Relaxed point defects in Mg3V2O8 (Cmce)

Each is one defect in a periodic cell, named by the atoms that it adds and removes. Nearby atoms may have rearranged, and its site needn't be the most stable one. Unless it was free, the lattice is the bulk crystal's, which may come from another functional.

One O vacancy (Mg18O47V12, charge +1, atomic moments summing to 0.7 μB), loosely relaxed in r2SCAN:
77
Lattice="6.0318 0 -8.2921 -3.0159 -5.718 -8.2921 -3.0159 5.718 -8.2921" pbc="T T T"
O 1.372 1.291 -20.824
O 1.452 -1.405 -20.642
V 0.001 1.335 -19.797
O -3.033 -0.015 -18.668
Mg -1.542 -1.564 -18.587
Mg 1.531 -1.554 -18.6
O -0.009 -0.026 -18.633
O 0.004 -2.875 -18.441
V -3.031 1.381 -17.555
O 1.412 -4.372 -16.555
O -1.683 -1.316 -16.555
Mg -0.024 0.014 -16.586
O 1.618 1.325 -16.59
O -1.643 1.36 -16.575
O 1.475 4.416 -16.559
O 1.616 -1.362 -16.548
V -3.076 -1.352 -15.569
V 3.015 -1.42 -15.581
O 3.014 -2.933 -14.71
O 0.051 2.89 -14.703
Mg 1.361 -4.002 -14.535
O 3.016 -0.026 -14.472
O -3.064 0.064 -14.46
O -0.022 0.061 -14.548
Mg 1.499 1.494 -14.524
Mg -1.461 1.572 -14.488
Mg -4.378 1.72 -14.525
O -0.106 -2.768 -14.354
O -2.904 2.946 -14.353
O 3.012 2.77 -14.336
V -0.037 -1.333 -13.419
V 3.001 4.003 -13.154
O -1.614 -4.355 -12.458
O 1.657 -4.443 -12.548
O 1.37 -1.362 -12.457
O -1.411 -1.329 -12.42
Mg -3.025 -0.009 -12.424
Mg 3.02 -0.016 -12.438
O -1.386 1.345 -12.418
O 1.388 1.327 -12.421
O -1.599 4.388 -12.426
Mg 0.007 5.707 -12.433
O 1.538 4.296 -12.333
V 0 1.367 -11.423
O 3.012 -2.903 -10.636
O -3.009 -2.899 -10.529
O -0.013 2.816 -10.503
Mg -1.51 -1.553 -10.359
Mg 1.513 -1.565 -10.372
Mg 4.527 -1.579 -10.381
O -3.019 -0.044 -10.383
O 3.036 -0.039 -10.399
Mg -1.513 4.144 -10.36
O 0.01 -0.057 -10.323
O -0.002 -2.879 -10.162
O -3.022 2.828 -10.183
V -3.019 1.366 -9.279
V 3.03 1.364 -9.28
Mg -3.017 -5.624 -8.474
O -1.419 -4.367 -8.251
O -1.629 -1.373 -8.27
O 1.698 -1.336 -8.299
Mg 0.024 -0.022 -8.299
O -1.622 1.316 -8.303
O 1.646 1.346 -8.299
O -1.472 4.425 -8.249
V 3.077 -1.361 -7.295
O -0.047 2.89 -6.411
O 0.027 0.055 -6.269
Mg -1.502 1.497 -6.254
O 3.066 0.058 -6.186
Mg 1.469 1.572 -6.224
V 0.043 -1.333 -5.133
O -1.369 -1.363 -4.177
O -1.392 1.343 -4.17
V 0.005 1.393 -3.191
O -0.001 -0.046 -2.122

One O vacancy (Mg18O47V12), loosely relaxed in r2SCAN:
77
Lattice="6.0318 0 -8.2921 -3.0159 -5.718 -8.2921 -3.0159 5.718 -8.2921" pbc="T T T"
O 0.022 0.075 -22.858
V -0.005 -1.327 -21.721
O 1.375 -1.169 -20.718
V -0.234 1.348 -19.574
Mg 1.498 -1.521 -18.651
O -3.02 -0.066 -18.709
Mg -1.509 -1.572 -18.644
O 0.011 -2.885 -18.473
O -0.028 -0.113 -18.538
V -2.967 1.364 -17.622
O 1.395 -4.37 -16.585
O -1.646 -1.363 -16.559
O 1.646 -1.35 -16.569
Mg -0.001 -0.027 -16.551
O -1.626 1.331 -16.564
O 1.633 1.342 -16.58
O 1.395 4.374 -16.58
V -3.034 -1.378 -15.581
V 3.033 -1.368 -15.585
O 3.042 -2.843 -14.701
Mg -4.511 1.544 -14.669
O -0.001 2.872 -14.697
Mg 1.52 -4.162 -14.508
O -3.037 0.048 -14.457
O 0.005 0.031 -14.533
O 3.023 0.045 -14.472
Mg -1.505 1.551 -14.502
Mg 1.523 1.572 -14.507
O 0.01 -2.839 -14.352
O -3.048 2.825 -14.261
O 3.042 2.907 -14.301
V 0.028 -1.39 -13.438
O 1.562 -4.387 -12.486
O 1.414 -1.344 -12.455
Mg -2.902 -0.107 -12.452
Mg -0.006 5.703 -12.454
O -1.638 -4.38 -12.443
O -1.349 -1.393 -12.426
Mg 3.025 0.006 -12.436
O -1.389 1.323 -12.435
O 1.392 1.347 -12.435
O -1.628 4.363 -12.444
O 1.622 4.361 -12.443
V 0.005 1.368 -11.445
O -3.027 -2.851 -10.577
O 3.035 -2.832 -10.557
O -0.005 2.831 -10.552
Mg 1.524 -1.538 -10.369
Mg 4.522 -1.549 -10.366
O -3.009 -0.021 -10.424
O 3.02 -0.022 -10.401
Mg -1.507 4.168 -10.37
Mg -1.496 -1.566 -10.347
O 0.007 -0.038 -10.332
O 0.021 -2.867 -10.186
O -3.015 2.846 -10.184
V -3.021 1.379 -9.292
V 3.02 1.377 -9.28
O -1.372 -4.394 -8.374
O -1.613 -1.343 -8.292
O 1.624 -1.345 -8.292
Mg 0.005 0.008 -8.297
Mg 6.022 -0.004 -8.313
O -1.631 1.345 -8.3
O 1.625 1.351 -8.295
O -1.399 4.363 -8.287
V 3.015 -1.381 -7.307
O -0.003 2.876 -6.391
O -0.002 0.022 -6.261
O 3.009 0.025 -6.2
Mg 1.513 1.549 -6.224
Mg -1.509 1.552 -6.225
V -0.003 -1.379 -5.137
O -1.391 1.356 -4.151
O -1.383 -1.337 -4.142
V -0.005 1.383 -3.157
O -0.007 -0.03 -2.049

One O vacancy (Mg48O127V32, charge +2), loosely relaxed in r2SCAN:
207
Lattice="0 11.4359 8.2921 0 11.4359 -8.2921 -12.0636 0 8.2921" pbc="T T T"
O -0.134 11.557 -6.393
V -0.047 10.319 -5.173
O -1.394 10.142 -4.199
Mg -3.103 11.43 -4.139
O -1.38 12.713 -4.097
V -0.042 12.523 -3.113
O -3.045 8.552 -2.249
Mg -4.546 9.883 -2.054
O -3.014 11.383 -2.095
Mg -4.501 15.601 -2.06
Mg -1.484 15.593 -2.088
O -2.998 5.69 -2.032
O -6.04 11.407 -2.028
O -2.995 17.113 -2.028
O -6.037 8.562 -1.873
Mg -1.577 9.815 -1.942
O -0.157 11.32 -1.867
O -2.967 14.26 -1.89
V -6.027 7.095 -0.985
V -9.033 12.813 -1.048
V -3.014 12.803 -0.975
O -1.367 4.37 0.021
Mg -3.012 5.72 0.007
O -7.416 7.068 0.006
O -4.639 7.063 0.006
O -1.371 7.072 -0.01
O -10.46 10.099 0.002
O -7.678 10.097 0.007
O -4.413 10.099 0.025
Mg -6.043 11.443 0.005
O -7.696 12.777 0.008
O -4.414 12.792 -0.008
O -1.638 12.782 0.032
O -7.412 15.814 0.009
O -4.626 15.815 0.007
O -1.357 15.802 -0.012
Mg -2.996 17.163 0.007
O -1.351 18.51 0.018
O -1.639 10.071 0.077
Mg -0.044 11.423 0.131
V -6.024 4.347 0.998
V -9.068 10.058 0.983
V -3.044 10.06 1.042
V -6.017 15.789 0.994
Mg -10.512 13.006 1.806
O -9.045 8.607 1.902
O -3.033 8.588 1.918
O -6.023 14.32 1.887
O -2.977 20.058 1.898
Mg -1.563 1.623 1.979
O -9.037 5.759 2.038
O -2.996 5.75 2.046
O -6.043 11.475 2.045
O -2.992 17.209 2.041
O -3.016 0.055 2.11
Mg -4.541 1.561 2.07
O -6.025 5.753 2.12
Mg -10.522 7.255 2.073
Mg -7.526 7.266 2.071
Mg -4.523 7.254 2.082
Mg -1.506 7.279 2.083
O -9.119 11.468 2.127
O -3.03 11.487 2.13
O -0.007 11.5 2.099
Mg -7.515 13.018 2.079
Mg -4.518 13.002 2.078
Mg -1.515 13.019 2.104
O -6.018 17.192 2.111
Mg -4.503 18.718 2.072
Mg -1.475 18.744 2.102
O -3.036 2.888 2.27
O -6.023 8.596 2.266
O -9.08 14.249 2.325
O -3.017 14.332 2.263
O -6.024 20.031 2.263
O -11.887 8.795 2.422
V -9.035 4.352 3.16
V -3 4.351 3.169
V -6.017 10.059 3.153
V -0.002 10.056 3.173
V -9.051 15.769 3.161
V -3.012 15.799 3.156
V -6.033 21.495 3.156
O -4.647 1.355 4.15
O -10.427 4.394 4.147
Mg -12.059 5.722 4.147
O -10.436 7.087 4.138
O -4.637 10.095 4.142
O -1.398 10.08 4.148
Mg -8.859 11.429 4.148
O -7.415 12.807 4.146
O -7.666 15.804 4.143
O -4.398 15.825 4.148
O -1.623 15.832 4.146
Mg -6.02 17.162 4.147
O -7.652 18.492 4.148
O -4.382 18.502 4.144
O -7.423 21.525 4.138
O -7.421 1.352 4.166
O -1.597 4.337 4.152
O -7.651 4.387 4.153
O -4.38 4.381 4.161
Mg -6.023 5.72 4.155
O -1.624 7.049 4.156
O -7.669 7.075 4.152
O -4.401 7.058 4.156
O -7.405 10.072 4.161
O -10.933 11.379 4.177
Mg -3.009 11.444 4.154
O -4.643 12.787 4.16
O -1.395 12.801 4.158
O -10.432 15.795 4.156
Mg -12.061 17.162 4.154
O -10.427 18.484 4.155
O -1.6 18.542 4.156
O -4.65 21.518 4.159
V -6.031 1.384 5.15
V -9.055 7.115 5.134
V -3.014 7.086 5.147
V 0 12.823 5.134
V -9.035 18.526 5.142
V -3.003 18.527 5.138
V -6.021 12.822 5.152
O -11.842 14.047 5.847
O -6.02 2.85 6.04
O -9.087 8.638 5.964
O -3.02 8.552 6.039
O -6.018 14.286 6.035
O -9.045 19.992 6.035
Mg -10.547 4.171 6.215
Mg -7.519 4.189 6.223
O -12.053 5.692 6.193
O -6.021 5.694 6.19
Mg -7.528 9.882 6.239
Mg -4.524 9.88 6.22
Mg -1.516 9.865 6.202
O -9.099 11.41 6.18
O -3.029 11.399 6.178
O -0.01 11.38 6.207
Mg -10.517 15.614 6.218
Mg -7.52 15.614 6.229
Mg -4.519 15.626 6.223
Mg -1.505 15.602 6.219
O -12.05 17.063 6.184
O -6.023 17.127 6.182
Mg -10.554 21.308 6.206
Mg -7.537 21.313 6.212
O -9.049 5.717 6.256
O -6.041 11.41 6.261
O -9.033 17.115 6.26
O -9.022 2.856 6.383
O -12.045 8.588 6.384
O -6.032 8.566 6.416
O -9.032 14.272 6.404
O -3.029 14.291 6.391
O -12.06 19.972 6.409
Mg -10.527 9.886 6.461
V -12.051 7.103 7.291
V -6.023 7.098 7.308
V -9.058 12.822 7.324
V -3.042 12.82 7.272
V -12.048 18.506 7.295
O -10.478 1.336 8.16
Mg -0.051 11.452 8.182
O -1.64 12.805 8.243
O -10.664 4.372 8.306
Mg -9.034 5.726 8.294
O -10.668 7.078 8.285
O -7.417 7.069 8.294
O -4.632 7.071 8.295
O -7.684 10.104 8.302
O -4.41 10.09 8.3
O -1.635 10.094 8.275
Mg -6.034 11.438 8.302
O -10.45 12.784 8.306
O -7.67 12.783 8.301
O -4.414 12.785 8.284
O -10.672 15.805 8.292
O -7.411 15.809 8.296
O -4.635 15.813 8.3
Mg -9.027 17.152 8.295
O -10.667 18.503 8.292
O -10.47 10.109 8.412
V -12.047 4.343 9.302
V -9.034 10.067 9.343
V -3.017 10.079 9.277
V -12.05 15.807 9.294
O -12.034 2.858 10.208
O -9.026 8.589 10.208
O -12.057 14.342 10.182
O -6.034 14.317 10.182
O -9.048 5.732 10.334
O -6.036 11.472 10.335
O -12.052 5.754 10.4
Mg -10.548 7.275 10.377
Mg -7.522 7.259 10.369
O -9.035 11.485 10.425
Mg -10.552 13.008 10.392
Mg -7.534 13 10.386
O -12.047 17.246 10.404
O -12.059 8.594 10.562
O -9.042 14.321 10.562
O -10.669 10.085 12.439
Mg -9.046 11.438 12.442
O -10.667 12.794 12.45
O -12.058 14.287 14.325
O -9.033 11.39 14.46

One O vacancy (Mg18O47V12, charge +2), loosely relaxed in HSE06:
77
Lattice="6.0318 0 -8.2921 -3.0159 -5.718 -8.2921 -3.0159 5.718 -8.2921" pbc="T T T"
O -0.131 0.103 -22.983
V -0.05 -1.129 -21.767
O 1.12 -0.087 -20.7
V -0.043 1.052 -19.702
O 0.225 2.567 -19.06
O -3.001 -0.078 -18.717
O 0.016 -2.888 -18.517
Mg -1.562 -1.641 -18.539
Mg 1.545 -1.581 -18.405
O -0.148 -0.132 -18.45
V -2.998 1.329 -17.622
O 1.368 -4.357 -16.669
O -1.688 1.314 -16.555
O 1.371 4.354 -16.622
O -1.651 -1.376 -16.504
O 1.647 1.343 -16.548
O 1.626 -1.353 -16.434
Mg -0.031 -0.018 -16.45
V -3.048 -1.395 -15.565
V 3.045 -1.371 -15.515
Mg -4.472 1.551 -14.781
O 3.061 -2.855 -14.65
O 0.04 2.9 -14.709
Mg 1.467 -4.11 -14.608
O 0.003 0.041 -14.466
O 3.038 0.067 -14.453
Mg -1.479 1.588 -14.48
Mg 1.551 1.604 -14.459
O -3.084 0.011 -14.44
O -0.006 -2.831 -14.316
O -3.049 2.809 -14.258
O 3.199 3.072 -14.147
V 0.028 -1.391 -13.408
O -1.651 -4.381 -12.454
O -1.646 4.336 -12.459
O 1.635 4.408 -12.518
O 1.653 -4.473 -12.388
O -1.342 -1.383 -12.414
O 1.418 -1.39 -12.446
Mg -2.825 -0.03 -12.417
Mg 3.025 -0.006 -12.432
O -1.364 1.35 -12.417
O 1.399 1.351 -12.403
V 0.015 1.35 -11.429
O -3.048 -2.833 -10.641
O -0.013 2.798 -10.54
Mg 1.547 -1.6 -10.395
Mg 4.556 -1.583 -10.407
O 3.026 -0.1 -10.416
O -3.068 -0.039 -10.383
Mg -1.512 4.135 -10.375
Mg -1.476 -1.607 -10.343
O 0.001 -0.059 -10.339
O 0.065 -2.931 -10.207
O -3.007 2.806 -10.165
V 3.01 1.349 -9.348
V -3.021 1.366 -9.254
O -1.425 -4.387 -8.444
Mg 5.988 -0.006 -8.404
O -1.661 -1.37 -8.265
O 1.652 -1.392 -8.318
Mg 0.015 -0.026 -8.307
O -1.64 1.327 -8.286
O 1.653 1.331 -8.35
O -1.387 4.373 -8.277
V 3.023 -1.375 -7.33
O -0.011 2.873 -6.382
O 0.012 -0.014 -6.269
Mg 1.508 1.55 -6.251
O 3.014 0.036 -6.223
Mg -1.476 1.526 -6.219
V -0.003 -1.401 -5.147
O -1.375 -1.363 -4.171
Mg 2.934 -0.029 -4.176
O -1.38 1.344 -4.156
V -0.007 1.381 -3.184
O -0.005 -0.038 -2.103

One O vacancy (Mg18O47V12, charge +1, atomic moments summing to 0.8 μB), relaxed in HSE06:
77
Lattice="6.0318 0 -8.2921 -3.0159 -5.718 -8.2921 -3.0159 5.718 -8.2921" pbc="T T T"
O 0.028 0.103 -22.837
V 0.001 -1.297 -21.719
O 1.351 -1.058 -20.697
V -0.242 1.326 -19.551
O -2.999 -0.048 -18.719
Mg -1.527 -1.599 -18.633
Mg 1.511 -1.537 -18.634
O 0.011 -2.883 -18.463
O -0.059 -0.093 -18.517
V -2.996 1.355 -17.621
O 1.382 -4.371 -16.602
O 1.664 -1.35 -16.554
O -1.663 1.317 -16.583
O 1.639 1.335 -16.591
O 1.382 4.373 -16.569
O -1.663 -1.365 -16.55
Mg -0.002 -0.048 -16.517
V -3.038 -1.381 -15.584
V 3.037 -1.366 -15.576
Mg -4.483 1.563 -14.77
O 3.055 -2.839 -14.699
O 0.001 2.882 -14.711
Mg 1.512 -4.15 -14.537
O -3.046 0.044 -14.464
O 0.008 0.021 -14.514
O 3.025 0.042 -14.477
Mg -1.499 1.556 -14.497
Mg 1.527 1.581 -14.502
O 0.023 -2.835 -14.337
O 3.059 2.94 -14.259
O -3.055 2.821 -14.248
V 0.056 -1.397 -13.432
O 1.59 -4.382 -12.453
O 1.43 -1.355 -12.458
Mg -2.826 -0.177 -12.473
O -1.656 4.355 -12.454
O 1.651 4.4 -12.451
O -1.648 -4.386 -12.44
O -1.297 -1.425 -12.417
Mg 3.028 0.019 -12.435
O -1.383 1.306 -12.43
O 1.372 1.347 -12.424
V -0.003 1.362 -11.446
O -3.019 -2.853 -10.604
O 3.036 -2.873 -10.573
O -0.022 2.825 -10.574
Mg 1.52 -1.513 -10.368
Mg 4.524 -1.522 -10.354
O -3.033 -0.001 -10.442
O 3.02 -0.02 -10.398
Mg -1.522 4.16 -10.371
Mg -1.482 -1.582 -10.334
O 0.003 -0.033 -10.333
O 0.051 -2.894 -10.185
O -3.042 2.836 -10.178
V -3.026 1.378 -9.291
V 3.019 1.379 -9.285
O -1.407 -4.386 -8.425
O -1.629 -1.344 -8.28
O 1.64 -1.348 -8.287
Mg 0.007 0.011 -8.294
Mg 6.004 -0.012 -8.32
O -1.651 1.346 -8.309
O 1.643 1.349 -8.304
O -1.389 4.375 -8.281
V 3.013 -1.378 -7.306
O -0.007 2.887 -6.4
O -0.004 0.002 -6.251
O 3.019 0.022 -6.201
Mg -1.505 1.551 -6.224
Mg 1.515 1.555 -6.225
V -0.016 -1.389 -5.134
Mg 2.98 -0.03 -4.174
O -1.382 -1.354 -4.143
O -1.375 1.357 -4.147
V -0.002 1.383 -3.164
O -0.006 -0.024 -2.058

One O vacancy (Mg18O47V12), loosely relaxed in HSE06:
77
Lattice="6.0318 0 -8.2921 -3.0159 -5.718 -8.2921 -3.0159 5.718 -8.2921" pbc="T T T"
O 0.038 0.072 -22.857
V 0.013 -1.316 -21.722
O 1.387 -1.18 -20.731
V -0.317 1.352 -19.52
O -3.025 -0.063 -18.707
Mg -1.501 -1.569 -18.639
Mg 1.489 -1.514 -18.646
O 0.012 -2.897 -18.455
O -0.028 -0.141 -18.519
V -2.97 1.361 -17.627
O 1.383 -4.37 -16.582
O 1.671 -1.348 -16.552
Mg -0.001 -0.029 -16.553
O -1.655 1.323 -16.564
O 1.655 1.342 -16.59
O 1.381 4.379 -16.567
O -1.672 -1.365 -16.542
V -3.043 -1.381 -15.577
V 3.043 -1.365 -15.58
O 3.055 -2.837 -14.715
Mg -4.499 1.549 -14.712
O -0.001 2.873 -14.713
Mg 1.523 -4.159 -14.492
O -3.041 0.041 -14.455
O 0.006 0.023 -14.535
O 3.026 0.041 -14.47
Mg -1.502 1.55 -14.499
Mg 1.526 1.576 -14.509
O 0.01 -2.827 -14.35
O 3.05 2.924 -14.28
O -3.051 2.823 -14.246
V 0.033 -1.39 -13.443
O 1.544 -4.395 -12.505
O 1.404 -1.339 -12.47
Mg -2.871 -0.142 -12.458
O -1.64 4.369 -12.458
O 1.658 4.37 -12.457
O -1.662 -4.378 -12.438
O -1.326 -1.403 -12.43
Mg 3.024 0.008 -12.432
O -1.376 1.314 -12.429
O 1.377 1.347 -12.432
V 0.006 1.368 -11.447
O -3.032 -2.852 -10.594
O 3.035 -2.81 -10.562
O -0.002 2.83 -10.575
Mg 4.514 -1.554 -10.361
Mg 1.53 -1.546 -10.368
O -3.01 -0.008 -10.435
O 3.021 -0.003 -10.398
Mg -1.508 4.171 -10.373
Mg -1.496 -1.567 -10.343
O 0.011 -0.028 -10.337
O 0.012 -2.871 -10.165
O -3.011 2.844 -10.17
V -3.017 1.38 -9.297
V 3.021 1.376 -9.272
O -1.37 -4.399 -8.398
O -1.622 -1.338 -8.284
O 1.635 -1.343 -8.281
Mg 0.011 0.009 -8.299
Mg 6.011 -0.006 -8.317
O -1.643 1.343 -8.31
O 1.635 1.35 -8.298
O -1.389 4.365 -8.279
V 3.012 -1.383 -7.306
O -0.007 2.878 -6.404
O -0.002 0.009 -6.258
O 3.003 0.011 -6.205
Mg -1.51 1.55 -6.224
Mg 1.516 1.55 -6.225
V 0 -1.383 -5.139
O -1.36 -1.328 -4.154
Mg 3.019 0.003 -4.164
O -1.383 1.358 -4.145
V -0.013 1.386 -3.158
O -0.013 -0.021 -2.052
